Relaxed structures from a DFT study of interstitial Cl in amorphous In-Ga-Zn oxide (In:Ga:Zn = 3:1:1)

They can include metastable forms and reference structures, such as a clean host or a free molecule. Learned potentials proposed many of the starting structures, and made any amorphous part.

A periodic cell (ClGa14In42O98Zn14, charge -1), relaxed in r2SCAN:
169
Lattice="12.9744 0 0 0 12.9744 0 0 0 12.9744" pbc="T T T"
O 9.036 6.583 0.017
Ga 11.985 4.267 0.055
O 3.103 7.857 0.166
O 1.734 0.724 0.326
O 10.095 4.188 0.546
In 1.309 6.785 0.549
O 8.029 1.498 0.602
In 3.495 1.847 0.63
O 5.234 3.139 0.599
O 11.977 2.47 0.737
O 4.764 0.257 0.836
In 10.652 11.644 0.791
O 0.31 5.016 1.105
O 12.441 10.521 1.057
In 0.991 11.986 1.141
In 9.962 2.132 1.189
O 5.956 7.486 1.294
O 2.512 10.657 1.335
Zn 5.039 5.035 1.404
In 6.395 9.632 1.448
Zn 9.014 5.356 1.684
O 11.473 7.266 1.653
In 6.995 2.87 1.8
O 6.971 4.983 1.857
Zn 3.993 7.568 1.889
O 9.613 10.39 2.099
O 6.962 11.611 2.105
O 10.352 0.249 2.18
O 3.427 5.672 2.208
O 2.827 2.285 2.523
O 1.17 7.664 2.453
In 12.53 8.96 2.476
Zn 12.233 5.695 2.647
O 4.424 9.294 2.732
O 8.895 3.01 2.802
In 5.457 12.79 2.763
Zn 6.926 6.85 2.974
O 8.92 6.651 3.085
Ga 3.033 10.456 3.112
O 0.523 12.784 3.089
O 5.864 1.803 3.162
In 8.739 12.031 3.172
In 2.485 4.129 3.3
O 7.141 8.949 3.288
O 3.561 12.236 3.489
Zn 11.681 0.438 3.639
In 9.226 8.837 3.6
O 11.139 4.692 3.917
O 1.325 10.053 3.883
In 2.129 0.889 3.967
O 0.793 5.152 3.951
O 11.317 8.667 4.114
Zn 1.564 6.879 4.185
Zn 5.276 8.795 4.459
O 8.768 0.505 4.7
Ga 5.174 2.442 4.702
O 4.165 4.005 4.707
O 5.96 6.908 4.689
O 11.548 11.789 4.716
In 9.364 2.521 4.763
O 8.928 10.639 4.774
O 11.421 1.904 4.925
O 1.462 2.727 4.863
In 9.776 5.945 4.884
O 3.244 7.429 4.946
Ga 0.331 11.348 4.867
In 12.591 3.75 5.125
O 6.161 12.346 5.073
O 3.86 1.309 5.35
O 3.856 10.183 5.31
O 8.999 7.804 5.539
Zn 4.251 12.231 5.479
Zn 7.212 10.763 5.585
O 1.576 12.487 5.639
O 8.775 4.314 5.742
In 4.402 5.857 5.708
O 6.654 2.499 5.787
In 2.087 9.055 5.821
O 0.698 7.409 6.007
In 11.74 8.301 6.097
O 6.285 9.282 6.263
O 0.222 10.081 6.335
In 10.174 11.355 6.282
In 7.45 0.606 6.411
In 7.213 7.358 6.45
In 2.824 2.85 6.511
O 11.122 6.322 6.491
Ga 7.257 3.965 6.724
O 2.607 5.019 6.862
O 6.161 5.407 6.881
In 11.453 1.383 7.138
O 9.306 1.816 7.075
O 12.364 3.268 7.154
O 8.237 11.721 7.201
In 4.654 9.997 7.387
Ga 2.082 12.647 7.405
Zn 1.02 6.165 7.463
O 10.771 9.62 7.466
O 3.881 12.072 7.475
O 11.468 12.366 7.597
O 1.796 1.45 7.664
O 2.704 9.416 7.769
O 4.363 3.404 7.902
Cl 4.922 7.497 8.057
O 8.158 6.66 8.232
O 6.397 0.731 8.319
In 10.227 6.181 8.341
In 12.613 10.609 8.318
O 7.259 3.52 8.535
Ga 3.259 4.887 8.666
O 12.617 5.686 8.797
O 1.341 11.73 8.836
Ga 5.574 2.403 8.979
O 2.271 6.639 8.975
In 9.183 2.508 9.104
O 5.787 10.646 9.102
In 12.349 3.65 9.241
Ga 2.214 8.476 9.23
In 7.675 11.858 9.21
O 11.335 1.725 9.343
In 6.603 5.686 9.298
Zn 10.011 9.279 9.257
O 1.829 3.838 9.444
O 10.231 4.39 9.415
In 4.779 12.546 9.389
Zn 2.306 1.925 9.484
O 0.427 8.897 9.594
O 4.096 1.43 9.711
O 10.731 7.603 9.757
O 8.88 0.432 9.869
O 4.558 5.114 9.999
O 8.38 10.005 10.073
O 11.389 10.837 10.073
In 12.688 6.947 10.425
In 10.77 12.83 10.503
O 1.083 0.887 10.558
O 3.379 8.803 10.611
Ga 1.788 12.187 10.608
O 6.1 2.699 10.817
O 5.927 7.506 10.807
In 6.115 9.525 10.876
O 3.555 11.809 10.983
O 6.448 12.545 10.986
O 7.536 5.326 11.097
O 9.142 2.673 11.225
Ga 1.771 4.188 11.277
In 3.871 6.834 11.298
O 0.004 3.543 11.435
In 9.448 4.759 11.495
In 7.57 1.3 11.57
O 1.837 5.959 11.603
Ga 4.987 3.831 11.749
In 12.437 9.862 11.667
O 11.404 5.776 11.874
Ga 8.965 9.999 11.893
O 1.2 10.967 11.878
O 3.145 3.226 11.989
O 9.376 11.757 12.14
In 0.124 1.509 12.277
O 12.948 7.939 12.284
O 10.524 9.086 12.289
Zn 5.083 12.164 12.345
O 11.849 12.805 12.312
In 3.033 9.879 12.425
O 5.051 5.544 12.497
In 6.977 6.795 12.539
O 7.506 9.154 12.572
O 5.123 10.219 12.661
Ga 10.768 7.321 12.929

A periodic cell (ClGa14In42O98Zn14, charge -1), relaxed in HSE06:
169
Lattice="12.9744 0 0 0 12.9744 0 0 0 12.9744" pbc="T T T"
Ga 11.954 4.287 0.029
O 8.972 6.585 0.021
O 3.084 7.867 0.207
O 1.704 0.746 0.356
O 10.066 4.197 0.519
In 1.281 6.812 0.517
O 8.04 1.54 0.573
In 3.479 1.849 0.64
O 5.232 3.123 0.596
O 11.949 2.491 0.7
O 4.74 0.259 0.835
In 10.654 11.663 0.813
O 0.267 5.059 1.061
O 12.434 10.533 1.056
In 0.989 11.994 1.148
In 9.963 2.145 1.199
O 5.976 7.488 1.293
O 2.506 10.675 1.328
Zn 5.051 5.017 1.398
In 6.395 9.635 1.451
O 11.402 7.286 1.616
Zn 8.981 5.363 1.677
In 6.995 2.857 1.804
O 6.965 4.95 1.897
Zn 4.02 7.552 1.894
O 9.649 10.396 2.133
O 6.965 11.614 2.129
O 10.348 0.256 2.188
O 3.471 5.659 2.255
In 12.429 8.952 2.444
O 2.839 2.275 2.537
O 1.018 7.604 2.456
Zn 12.272 5.738 2.64
O 4.424 9.298 2.732
In 5.451 12.791 2.739
O 8.9 2.981 2.808
Zn 6.929 6.854 2.986
O 8.915 6.646 3.096
Ga 3.036 10.457 3.094
O 0.552 12.784 3.092
O 5.879 1.784 3.164
In 8.741 12.016 3.193
In 2.529 4.114 3.321
O 7.143 8.962 3.28
O 3.591 12.219 3.501
Zn 11.696 0.418 3.647
In 9.208 8.831 3.633
O 11.189 4.744 3.935
O 0.841 5.11 3.948
O 1.373 10.041 3.906
In 2.15 0.878 3.981
O 11.298 8.648 4.126
Zn 1.535 6.874 4.187
Zn 5.29 8.826 4.47
O 8.795 0.487 4.718
Ga 5.189 2.418 4.707
O 4.187 3.983 4.718
O 5.933 6.933 4.687
O 11.582 11.757 4.7
In 9.369 2.5 4.76
O 8.935 10.636 4.794
O 11.421 1.909 4.916
O 1.479 2.701 4.879
In 9.783 5.942 4.884
O 3.218 7.407 4.947
Ga 0.365 11.328 4.875
In 12.613 3.728 5.102
O 6.191 12.341 5.118
O 3.874 1.299 5.355
O 3.897 10.157 5.354
O 8.955 7.772 5.531
Zn 4.283 12.207 5.49
O 1.599 12.478 5.642
O 8.788 4.295 5.72
In 4.392 5.852 5.685
Zn 7.24 10.764 5.654
O 6.674 2.477 5.78
In 2.114 9.041 5.831
O 0.699 7.409 6.017
In 11.766 8.31 6.101
O 6.306 9.28 6.311
O 0.253 10.072 6.342
In 10.2 11.375 6.264
In 7.467 0.599 6.42
In 7.182 7.343 6.443
In 2.841 2.841 6.516
O 11.092 6.365 6.505
Ga 7.264 3.958 6.697
O 6.147 5.381 6.828
O 2.626 5.002 6.864
In 11.454 1.402 7.144
O 9.317 1.815 7.083
O 12.371 3.27 7.141
O 8.279 11.739 7.228
O 10.792 9.648 7.441
In 4.665 9.973 7.419
Ga 2.104 12.643 7.405
Zn 1.037 6.159 7.47
O 3.893 12.049 7.491
O 11.509 12.385 7.542
O 1.836 1.442 7.669
O 2.728 9.375 7.779
O 4.365 3.39 7.914
Cl 4.949 7.466 8.077
O 8.117 6.607 8.199
O 6.412 0.724 8.326
In 10.169 6.174 8.315
In 12.621 10.631 8.304
O 7.259 3.516 8.509
Ga 3.264 4.884 8.672
O 12.627 5.688 8.813
O 1.346 11.734 8.832
Ga 5.572 2.39 8.976
O 2.288 6.626 8.97
In 9.191 2.508 9.092
O 5.795 10.651 9.128
In 12.336 3.666 9.228
Ga 2.19 8.454 9.236
Zn 10.005 9.315 9.217
In 7.679 11.882 9.22
O 11.337 1.736 9.342
In 6.588 5.616 9.259
O 10.225 4.397 9.392
In 4.783 12.539 9.388
Zn 2.32 1.923 9.492
O 1.843 3.834 9.453
O 0.396 8.891 9.543
O 4.112 1.413 9.714
O 10.67 7.612 9.697
O 8.893 0.435 9.89
O 4.57 5.116 9.997
O 8.394 10.039 10.071
O 11.412 10.867 10.067
In 12.583 6.991 10.385
In 10.766 12.835 10.533
O 1.105 0.885 10.58
O 3.31 8.782 10.643
Ga 1.788 12.179 10.605
O 6.097 2.724 10.805
O 5.874 7.563 10.859
In 6.12 9.558 10.905
O 7.544 5.39 11.048
O 3.554 11.806 10.972
O 6.453 12.569 10.994
O 9.101 2.702 11.182
Ga 1.771 4.191 11.277
In 3.867 6.836 11.317
O 12.972 3.562 11.425
In 9.416 4.76 11.475
In 7.554 1.333 11.557
O 1.911 5.936 11.649
In 12.436 9.87 11.658
Ga 4.966 3.822 11.753
O 11.343 5.805 11.85
Ga 8.977 10.011 11.881
O 1.197 10.963 11.874
O 3.137 3.208 11.993
O 0.004 7.949 12.215
O 10.524 9.067 12.243
O 9.411 11.749 12.157
In 0.124 1.524 12.274
Zn 5.065 12.174 12.335
O 11.841 12.836 12.323
In 3.026 9.87 12.436
O 5.063 5.535 12.493
In 6.946 6.808 12.514
O 7.508 9.204 12.575
O 5.11 10.232 12.674
Ga 10.686 7.317 12.916
